Relaxed structures: Cd(0001) on TaN(10−11) (ε-TaN structure)

The metal film is strained to fit the substrate, and the learned potential PET-MAD placed it. DFT then relaxed the substrate's upper half and the film's two nearest planes, with the rest of the film rigid.

The strained film alone (44 Cd atoms), relaxed in r2SCAN+rVV10:
44
Lattice="-2.264 4.6691 0 -15.5754 -4.6691 0 0 0 30.7231" pbc="T T F"
Cd -8.899 -2.349 16.777
Cd -13.969 -1.91 16.768
Cd -6.273 -1.068 16.807
Cd -11.359 -0.646 16.794
Cd -16.416 -0.214 16.796
Cd -3.626 0.185 16.797
Cd -8.729 0.624 16.767
Cd -13.786 1.052 16.777
Cd -1.005 1.467 16.792
Cd -6.089 1.878 16.773
Cd -3.454 3.153 16.787
Cd -13.191 -3.509 19.55
Cd -10.567 -2.235 19.544
Cd -15.635 -1.811 19.544
Cd -10.387 0.741 19.547
Cd -2.689 1.594 19.546
Cd -7.76 2.02 19.539
Cd -5.137 3.297 19.534
Cd -7.944 -0.954 19.551
Cd -13.012 -0.535 19.556
Cd -5.322 0.33 19.561
Cd -2.505 4.561 19.558
Cd -8.906 -2.331 22.296
Cd -13.977 -1.907 22.296
Cd -6.28 -1.058 22.296
Cd -11.351 -0.633 22.296
Cd -16.422 -0.209 22.296
Cd -3.654 0.216 22.296
Cd -8.725 0.64 22.296
Cd -13.796 1.065 22.296
Cd -1.028 1.489 22.296
Cd -6.099 1.914 22.296
Cd -3.473 3.187 22.296
Cd -13.223 -3.463 25.081
Cd -10.597 -2.189 25.081
Cd -15.668 -1.765 25.081
Cd -7.97 -0.916 25.081
Cd -13.042 -0.492 25.081
Cd -0.273 -0.067 25.081
Cd -5.344 0.357 25.081
Cd -10.416 0.782 25.081
Cd -2.718 1.631 25.081
Cd -7.79 2.055 25.081
Cd -5.163 3.328 25.081

The substrate's slab alone (36 N and 36 Ta atoms), relaxed in r2SCAN+rVV10:
72
Lattice="-2.264 4.6691 0 -15.5754 -4.6691 0 0 0 30.7231" pbc="T T F"
N -15.72 -2.95 5.5
N -12.038 1.719 5.5
N -6.091 1.719 5.5
Ta -11.659 -2.812 6.058
Ta -7.976 1.857 6.058
Ta -2.03 1.857 6.058
N -15.56 0.445 6.328
N -9.614 0.445 6.328
N -3.667 0.445 6.328
Ta -14.816 -1.421 6.386
Ta -8.869 -1.421 6.386
Ta -5.187 3.248 6.386
Ta -15.36 -4.6 6.712
Ta -11.678 0.069 6.712
Ta -5.731 0.069 6.712
N -12.992 -1.648 7.314
N -7.045 -1.648 7.314
N -3.363 3.021 7.314
N -13.342 1.048 7.854
N -7.396 1.048 7.854
N -1.449 1.048 7.854
Ta -13.176 -3.505 8.383
Ta -9.494 1.164 8.383
Ta -3.547 1.164 8.383
Ta -16.145 -2.048 8.793
Ta -10.199 -2.048 8.793
N -17.042 -0.227 8.791
N -11.096 -0.227 8.791
N -5.149 -0.227 8.791
Ta -6.516 2.621 8.793
Ta -13.171 -0.623 9.193
Ta -7.224 -0.623 9.193
Ta -3.542 4.046 9.193
N -14.37 -2.333 9.752
N -8.424 -2.334 9.752
N -4.741 2.336 9.752
N -14.773 0.354 10.275
N -8.827 0.354 10.275
N -2.88 0.354 10.275
Ta -14.594 -4.198 10.835
Ta -10.912 0.472 10.835
Ta -4.966 0.472 10.835
Ta -11.634 -2.745 11.234
N -12.509 -0.912 11.237
N -6.562 -0.912 11.237
Ta -7.951 1.924 11.234
Ta -2.005 1.924 11.234
N -2.88 3.757 11.237
Ta -14.593 -1.308 11.644
Ta -8.646 -1.309 11.644
Ta -4.964 3.361 11.644
N -15.8 -3.028 12.174
N -12.117 1.641 12.174
N -6.171 1.641 12.174
N -16.164 -0.305 12.714
N -10.218 -0.305 12.714
N -4.272 -0.305 12.714
Ta -12.379 -0.274 13.316
Ta -6.433 -0.274 13.316
Ta -2.751 4.395 13.316
Ta -12.95 -3.401 13.642
Ta -9.267 1.268 13.642
Ta -3.321 1.268 13.642
N -13.953 -1.66 13.7
N -8.007 -1.66 13.7
N -4.324 3.009 13.7
Ta -16.076 -2.072 13.97
Ta -10.129 -2.072 13.97
Ta -6.447 2.597 13.97
N -13.452 1.032 14.527
N -7.506 1.032 14.527
N -1.56 1.032 14.527

The strained film alone (44 Cd atoms), relaxed in r2SCAN+rVV10:
44
Lattice="-2.264 4.6691 0 -15.5754 -4.6691 0 0 0 30.7231" pbc="T T F"
Cd -14.507 -4.288 16.654
Cd -11.881 -3.015 16.654
Cd -9.255 -1.741 16.654
Cd -14.326 -1.317 16.654
Cd -6.628 -0.468 16.654
Cd -11.7 -0.044 16.654
Cd -4.002 0.805 16.654
Cd -9.073 1.23 16.654
Cd -1.376 2.079 16.654
Cd -6.448 2.503 16.654
Cd -3.821 3.777 16.654
Cd -13.535 -2.903 19.452
Cd -10.909 -1.629 19.452
Cd -15.98 -1.205 19.452
Cd -3.212 -0.78 19.452
Cd -8.283 -0.356 19.452
Cd -13.354 0.069 19.452
Cd -0.586 0.493 19.452
Cd -5.657 0.917 19.452
Cd -10.728 1.342 19.452
Cd -3.031 2.191 19.452
Cd -8.102 2.615 19.452
Cd -14.493 -4.295 22.208
Cd -11.867 -3.021 22.208
Cd -9.241 -1.748 22.208
Cd -14.312 -1.323 22.208
Cd -6.614 -0.475 22.208
Cd -11.686 -0.05 22.208
Cd -3.988 0.799 22.208
Cd -9.059 1.223 22.208
Cd -1.362 2.072 22.208
Cd -6.434 2.497 22.208
Cd -3.807 3.77 22.208
Cd -13.557 -2.88 24.993
Cd -10.931 -1.606 24.993
Cd -16.002 -1.182 24.993
Cd -3.234 -0.758 24.993
Cd -8.305 -0.333 24.993
Cd -13.376 0.091 24.993
Cd -0.608 0.516 24.993
Cd -5.679 0.94 24.993
Cd -10.75 1.365 24.993
Cd -3.053 2.214 24.993
Cd -8.124 2.638 24.993
